Relaxed surfaces of YRu2Zn20 (Fd-3m)

Miller indices refer to the conventional cell with roughly a = 14.2 Å. A slab's termination, or an adsorbate's site, needn't be the most stable one. Unless it was free, the lattice is the bulk crystal's, which may come from another functional.

A (111) slab (4 Ru, 2 Y and 40 Zn atoms), relaxed in RPBE with the first 22 atoms held:
46
Lattice="10.1871 0 0 -5.0935 8.8223 0 0 0 23.0453" pbc="T T F"
Zn 2.547 2.828 9.839
Zn 1.176 5.203 9.839
Zn 3.918 5.203 9.839
Zn 2.547 0.135 10.102
Zn -1.157 6.549 10.102
Zn 6.25 6.549 10.102
Zn 0.165 1.488 10.824
Zn 4.929 1.488 10.824
Zn -1.176 3.81 10.824
Zn 6.269 3.81 10.824
Zn 1.207 7.936 10.824
Zn 3.887 7.936 10.824
Zn 1.157 3.609 12.181
Zn 3.937 3.609 12.181
Zn 2.547 6.016 12.181
Ru 2.547 1.47 12.276
Zn 7.64 1.47 12.276
Ru 0 5.882 12.276
Ru 5.094 5.882 12.276
Zn -2.547 5.747 12.371
Zn -3.937 8.154 12.371
Zn -1.157 8.154 12.371
Zn 2.547 1.124 7.691
Zn -0.3 6.055 7.691
Zn 5.393 6.055 7.691
Ru -2.547 7.352 8.125
Zn -2.547 4.592 8.272
Zn -4.937 8.732 8.272
Zn -0.157 8.732 8.272
Zn 0.074 2.983 8.406
Zn 5.02 2.983 8.406
Zn 2.547 7.266 8.406
Y 7.64 1.47 9.154
Zn 0.169 1.489 13.836
Zn 4.924 1.489 13.836
Zn -1.173 3.813 13.836
Zn 6.266 3.813 13.836
Zn 1.205 7.931 13.836
Zn 3.889 7.931 13.836
Zn 2.547 2.895 14.521
Zn 1.234 5.169 14.521
Zn 3.86 5.169 14.521
Zn 2.547 0.093 14.59
Zn -1.193 6.57 14.59
Zn 6.287 6.57 14.59
Y 7.64 1.47 15.15

A (111) slab (4 Ru, 2 Y and 40 Zn atoms), relaxed in RPBE with the first 23 atoms held:
46
Lattice="10.1871 0 0 -5.0935 8.8223 0 0 0 23.0453" pbc="T T F"
Zn 2.547 1.124 6.441
Zn -0.3 6.055 6.441
Zn 5.393 6.055 6.441
Ru -2.547 7.352 6.875
Zn -2.547 4.592 7.022
Zn -4.937 8.732 7.022
Zn -0.157 8.732 7.022
Zn 0.074 2.983 7.156
Zn 5.02 2.983 7.156
Zn 2.547 7.266 7.156
Y 7.64 1.47 7.904
Zn 2.547 2.828 8.589
Zn 1.176 5.203 8.589
Zn 3.918 5.203 8.589
Zn 2.547 0.135 8.852
Zn -1.157 6.549 8.852
Zn 6.25 6.549 8.852
Zn 0.165 1.488 9.574
Zn 4.929 1.488 9.574
Zn -1.176 3.81 9.574
Zn 6.269 3.81 9.574
Zn 1.207 7.936 9.574
Zn 3.887 7.936 9.574
Zn 1.148 3.604 10.929
Zn 3.945 3.604 10.929
Zn 2.547 6.026 10.929
Ru 2.547 1.461 11.046
Zn 7.64 1.47 10.953
Ru -0.008 5.886 11.046
Ru 5.102 5.886 11.046
Zn -2.547 5.649 11.053
Zn -4.021 8.203 11.053
Zn -1.072 8.203 11.053
Zn 0.169 1.494 12.589
Zn 4.925 1.494 12.589
Zn -1.169 3.81 12.589
Zn 6.262 3.81 12.589
Zn 1.21 7.929 12.589
Zn 3.884 7.929 12.589
Zn 2.547 0.071 13.291
Zn 2.547 2.899 13.266
Zn 1.238 5.167 13.266
Zn 3.856 5.167 13.266
Zn -1.212 6.581 13.291
Zn 6.306 6.581 13.291
Y 7.64 1.47 13.874

A (111) slab with H added as an adsorbate (1 H, 4 Ru, 2 Y and 40 Zn atoms), relaxed in RPBE with the first 23 atoms held:
47
Lattice="10.1871 0 0 -5.0935 8.8223 0 0 0 23.0453" pbc="T T F"
Y 7.64 1.47 6.646
Zn 2.547 0.093 7.205
Zn -1.193 6.57 7.205
Zn 6.287 6.57 7.205
Zn 2.547 2.895 7.274
Zn 1.234 5.169 7.274
Zn 3.86 5.169 7.274
Zn 0.169 1.489 7.96
Zn 4.924 1.489 7.96
Zn -1.173 3.813 7.96
Zn 6.266 3.813 7.96
Zn 1.205 7.931 7.96
Zn 3.889 7.931 7.96
Zn -2.547 5.747 9.424
Zn -3.937 8.154 9.424
Zn -1.157 8.154 9.424
Ru 2.547 1.47 9.519
Zn 7.64 1.47 9.519
Ru 0 5.882 9.519
Ru 5.094 5.882 9.519
Zn 1.157 3.609 9.614
Zn 3.937 3.609 9.614
Zn 2.547 6.016 9.614
Zn 0.147 1.464 10.9
Zn 4.947 1.464 10.897
Zn -1.207 3.805 10.894
Zn 6.299 3.806 10.896
Zn 1.195 7.965 10.895
Zn 3.899 7.963 10.899
Zn 2.546 0.1 11.673
Zn -1.188 6.567 11.67
Zn 6.28 6.567 11.673
Zn 2.547 2.817 12.005
Zn 1.17 5.206 12.002
Zn 3.927 5.207 12.005
Y 7.642 1.469 12.589
Zn 0.057 2.977 13.343
Zn 5.038 2.974 13.342
Zn 2.544 7.285 13.343
Zn -2.546 4.571 13.483
Zn -4.946 8.737 13.496
Zn -0.14 8.741 13.485
Ru -2.538 7.345 13.742
Zn 2.548 1.084 14.097
Zn -0.323 6.068 14.085
Zn 5.427 6.072 14.095
H -2.469 7.293 15.393

A (111) slab with H added as an adsorbate (1 H, 4 Ru, 2 Y and 40 Zn atoms), relaxed in RPBE with the first 23 atoms held:
47
Lattice="10.1871 0 0 -5.0935 8.8223 0 0 0 23.0453" pbc="T T F"
Y 7.64 1.47 6.646
Zn 2.547 0.093 7.205
Zn -1.193 6.57 7.205
Zn 6.287 6.57 7.205
Zn 2.547 2.895 7.274
Zn 1.234 5.169 7.274
Zn 3.86 5.169 7.274
Zn 0.169 1.489 7.96
Zn 4.924 1.489 7.96
Zn -1.173 3.813 7.96
Zn 6.266 3.813 7.96
Zn 1.205 7.931 7.96
Zn 3.889 7.931 7.96
Zn -2.547 5.747 9.424
Zn -3.937 8.154 9.424
Zn -1.157 8.154 9.424
Ru 2.547 1.47 9.519
Zn 7.64 1.47 9.519
Ru 0 5.882 9.519
Ru 5.094 5.882 9.519
Zn 1.157 3.609 9.614
Zn 3.937 3.609 9.614
Zn 2.547 6.016 9.614
Zn 4.966 1.436 10.865
Zn 0.117 1.488 10.899
Zn -1.245 3.845 10.932
Zn 6.263 3.811 10.898
Zn 1.228 7.963 10.916
Zn 3.936 7.956 10.908
Zn 2.507 0.105 11.686
Zn 6.288 6.492 11.692
Zn -1.145 6.609 11.684
Zn 2.54 2.818 11.975
Zn 1.154 5.167 11.969
Zn 3.926 5.19 12.021
Y 7.627 1.524 12.632
Zn 4.864 2.644 13.296
Zn 0.028 3.085 13.334
Zn 2.589 7.284 13.325
Zn 0.385 0.357 13.549
Zn 0.047 8.41 13.538
Zn 7.369 4.682 13.57
Ru -2.561 7.325 13.675
H 6.58 3.082 13.963
Zn 2.97 1.006 14.139
Zn -0.482 5.752 14.09
Zn 5.148 6.609 14.056

A (111) slab (4 Ru, 2 Y and 40 Zn atoms), relaxed in RPBE with the first 23 atoms held:
46
Lattice="10.1871 0 0 -5.0935 8.8223 0 0 0 23.0453" pbc="T T F"
Y 7.64 1.47 6.646
Zn 2.547 0.093 7.205
Zn -1.193 6.57 7.205
Zn 6.287 6.57 7.205
Zn 2.547 2.895 7.274
Zn 1.234 5.169 7.274
Zn 3.86 5.169 7.274
Zn 0.169 1.489 7.96
Zn 4.924 1.489 7.96
Zn -1.173 3.813 7.96
Zn 6.266 3.813 7.96
Zn 1.205 7.931 7.96
Zn 3.889 7.931 7.96
Zn -2.547 5.747 9.424
Zn -3.937 8.154 9.424
Zn -1.157 8.154 9.424
Ru 2.547 1.47 9.519
Zn 7.64 1.47 9.519
Ru 0 5.882 9.519
Ru 5.094 5.882 9.519
Zn 1.157 3.609 9.614
Zn 3.937 3.609 9.614
Zn 2.547 6.016 9.614
Zn 0.145 1.463 10.903
Zn 4.949 1.463 10.902
Zn -1.208 3.804 10.9
Zn 6.301 3.805 10.901
Zn 1.195 7.966 10.9
Zn 3.899 7.965 10.902
Zn 2.546 0.115 11.682
Zn -1.175 6.56 11.681
Zn 6.267 6.56 11.682
Zn 2.547 2.825 11.999
Zn 1.174 5.204 11.996
Zn 3.92 5.204 11.998
Y 7.64 1.47 12.606
Zn 0.06 2.979 13.341
Zn 5.032 2.977 13.34
Zn 2.544 7.28 13.341
Zn -2.547 4.583 13.507
Zn -4.945 8.736 13.508
Zn -0.148 8.736 13.507
Ru -2.546 7.351 13.664
Zn 2.547 1.108 14.108
Zn -0.311 6.061 14.103
Zn 5.407 6.062 14.107

A (111) slab with S added as an adsorbate (4 Ru, 1 S, 2 Y and 40 Zn atoms), relaxed in RPBE with the first 23 atoms held:
47
Lattice="10.1871 0 0 -5.0935 8.8223 0 0 0 23.0453" pbc="T T F"
Zn 2.547 1.124 6.441
Zn -0.3 6.055 6.441
Zn 5.393 6.055 6.441
Ru -2.547 7.352 6.875
Zn -2.547 4.592 7.022
Zn -4.937 8.732 7.022
Zn -0.157 8.732 7.022
Zn 0.074 2.983 7.156
Zn 5.02 2.983 7.156
Zn 2.547 7.266 7.156
Y 7.64 1.47 7.904
Zn 2.547 2.828 8.589
Zn 1.176 5.203 8.589
Zn 3.918 5.203 8.589
Zn 2.547 0.135 8.852
Zn -1.157 6.549 8.852
Zn 6.25 6.549 8.852
Zn 0.165 1.488 9.574
Zn 4.929 1.488 9.574
Zn -1.176 3.81 9.574
Zn 6.269 3.81 9.574
Zn 1.207 7.936 9.574
Zn 3.887 7.936 9.574
Zn 3.94 3.597 10.918
Zn 2.537 6.025 10.919
Zn 7.805 1.565 10.988
Zn 1.141 3.599 10.968
Zn -2.561 5.682 11.047
Ru 5.086 5.878 11.042
Zn -4 8.176 11.046
Zn -1.059 8.21 11.026
Ru 2.523 1.465 11.071
Ru -0.017 5.863 11.072
Zn 6.237 3.796 12.545
Zn 3.859 7.917 12.544
Zn 0.268 1.321 12.601
Zn 4.933 1.487 12.591
Zn -1.271 3.979 12.596
Zn 1.208 7.937 12.593
Zn 2.653 0.066 13.309
Zn 2.625 2.904 13.282
Zn 1.277 5.225 13.282
Zn 3.863 5.175 13.27
Zn 6.327 6.596 13.276
Zn -1.166 6.673 13.309
Y 7.705 1.508 13.947
S -0.275 2.784 14.502

A (111) slab with S added as an adsorbate (4 Ru, 1 S, 2 Y and 40 Zn atoms), relaxed in RPBE with the first 23 atoms held:
47
Lattice="10.1871 0 0 -5.0935 8.8223 0 0 0 23.0453" pbc="T T F"
Y 7.64 1.47 6.646
Zn 2.547 0.093 7.205
Zn -1.193 6.57 7.205
Zn 6.287 6.57 7.205
Zn 2.547 2.895 7.274
Zn 1.234 5.169 7.274
Zn 3.86 5.169 7.274
Zn 0.169 1.489 7.96
Zn 4.924 1.489 7.96
Zn -1.173 3.813 7.96
Zn 6.266 3.813 7.96
Zn 1.205 7.931 7.96
Zn 3.889 7.931 7.96
Zn -2.547 5.747 9.424
Zn -3.937 8.154 9.424
Zn -1.157 8.154 9.424
Ru 2.547 1.47 9.519
Zn 7.64 1.47 9.519
Ru 0 5.882 9.519
Ru 5.094 5.882 9.519
Zn 1.157 3.609 9.614
Zn 3.937 3.609 9.614
Zn 2.547 6.016 9.614
Zn 4.929 1.44 10.942
Zn 0.135 1.485 10.896
Zn -1.243 3.81 10.895
Zn 6.284 3.774 10.871
Zn 1.208 7.974 10.919
Zn 3.941 7.969 10.897
Zn 2.494 0.072 11.667
Zn 6.307 6.403 11.733
Zn -1.213 6.542 11.667
Zn 2.587 2.808 11.934
Zn 1.152 5.202 11.937
Zn 3.912 5.24 11.989
Y 7.64 1.528 12.735
Zn 4.738 2.928 13.326
Zn 0.189 3.081 13.275
Zn 2.548 7.265 13.272
Zn 0.007 8.176 13.523
Zn 0.471 0.458 13.552
Ru -2.57 7.34 13.697
Zn -0.662 5.538 14.014
Zn 5.044 6.817 14.008
Zn 3.05 1.004 14.087
Zn 7.006 5.002 14.432
S 6.512 2.789 14.829

A (111) slab with S added as an adsorbate (4 Ru, 1 S, 2 Y and 40 Zn atoms), relaxed in RPBE with the first 23 atoms held:
47
Lattice="10.1871 0 0 -5.0935 8.8223 0 0 0 23.0453" pbc="T T F"
Zn 2.547 1.124 6.441
Zn -0.3 6.055 6.441
Zn 5.393 6.055 6.441
Ru -2.547 7.352 6.875
Zn -2.547 4.592 7.022
Zn -4.937 8.732 7.022
Zn -0.157 8.732 7.022
Zn 0.074 2.983 7.156
Zn 5.02 2.983 7.156
Zn 2.547 7.266 7.156
Y 7.64 1.47 7.904
Zn 2.547 2.828 8.589
Zn 1.176 5.203 8.589
Zn 3.918 5.203 8.589
Zn 2.547 0.135 8.852
Zn -1.157 6.549 8.852
Zn 6.25 6.549 8.852
Zn 0.165 1.488 9.574
Zn 4.929 1.488 9.574
Zn -1.176 3.81 9.574
Zn 6.269 3.81 9.574
Zn 1.207 7.936 9.574
Zn 3.887 7.936 9.574
Zn 7.668 1.481 10.941
Zn 1.156 3.61 10.902
Zn 3.938 3.607 10.903
Zn 2.548 6.017 10.902
Ru 2.546 1.447 11.071
Zn -2.546 5.684 11.115
Ru -0.019 5.894 11.071
Ru 5.114 5.892 11.071
Zn -3.992 8.186 11.114
Zn -1.102 8.187 11.115
Zn 0.135 1.502 12.544
Zn 4.955 1.507 12.542
Zn -1.17 3.78 12.545
Zn 6.274 3.776 12.541
Zn 3.859 7.947 12.545
Zn 1.234 7.956 12.54
Zn 2.527 2.936 13.251
Zn 3.834 5.133 13.25
Zn 1.278 5.165 13.251
Zn 2.545 0.312 13.366
Zn -1.002 6.462 13.366
Zn 6.099 6.46 13.365
Y 7.641 1.471 13.866
S -2.546 7.352 14.851

A (111) slab (4 Ru, 2 Y and 40 Zn atoms), relaxed in RPBE with the first 23 atoms held:
46
Lattice="10.1871 0 0 -5.0935 8.8223 0 0 0 23.0453" pbc="T T F"
Y 7.64 1.47 6.646
Zn 2.547 0.093 7.205
Zn -1.193 6.57 7.205
Zn 6.287 6.57 7.205
Zn 2.547 2.895 7.274
Zn 1.234 5.169 7.274
Zn 3.86 5.169 7.274
Zn 0.169 1.489 7.96
Zn 4.924 1.489 7.96
Zn -1.173 3.813 7.96
Zn 6.266 3.813 7.96
Zn 1.205 7.931 7.96
Zn 3.889 7.931 7.96
Zn -2.547 5.747 9.424
Zn -3.937 8.154 9.424
Zn -1.157 8.154 9.424
Ru 2.547 1.47 9.519
Zn 7.64 1.47 9.519
Ru 0 5.882 9.519
Ru 5.094 5.882 9.519
Zn 1.157 3.609 9.614
Zn 3.937 3.609 9.614
Zn 2.547 6.016 9.614
Zn 4.953 1.44 10.896
Zn 0.148 1.48 10.933
Zn -1.233 3.809 10.89
Zn 6.284 3.8 10.935
Zn 1.205 7.956 10.931
Zn 3.915 7.986 10.89
Zn 2.515 0.106 11.681
Zn 6.287 6.538 11.681
Zn -1.171 6.589 11.681
Zn 2.612 2.806 11.976
Zn 1.118 5.158 11.974
Zn 3.9 5.274 11.979
Y 7.641 1.472 12.669
Zn 0.075 3.041 13.333
Zn 4.973 2.953 13.333
Zn 2.581 7.243 13.325
Zn 0.61 0.486 13.666
Zn 6.901 4.713 13.679
Ru -2.554 7.354 13.682
Zn 0.098 8.057 13.664
Zn 3.333 1.016 14.018
Zn -0.806 5.42 14.014
Zn 5.079 6.813 14.01
